Relaxed surfaces of Al2La3I4 (P3m1)

Miller indices refer to the conventional cell with roughly a = 4.4 Å, c = 20.2 Å. A slab's termination, or an adsorbate's site, needn't be the most stable one. Unless it was free, the lattice is the bulk crystal's, which may come from another functional.

A (0001) slab (2 Al, 4 I and 3 La atoms, net moment 1.1 μB), relaxed in r2SCAN with the first 3 atoms held:
9
Lattice="4.4067 0 0 -2.2033 3.8163 0 0 0 32.0963" pbc="T T F"
I 2.203 1.272 15.649
La 0 0 17.758
Al 0 2.544 19.806
I 0 0 7.807
La 0 2.544 9.891
I 0 0 11.965
Al 2.203 1.272 20.146
La 0 0 22.188
I 0 2.544 24.282
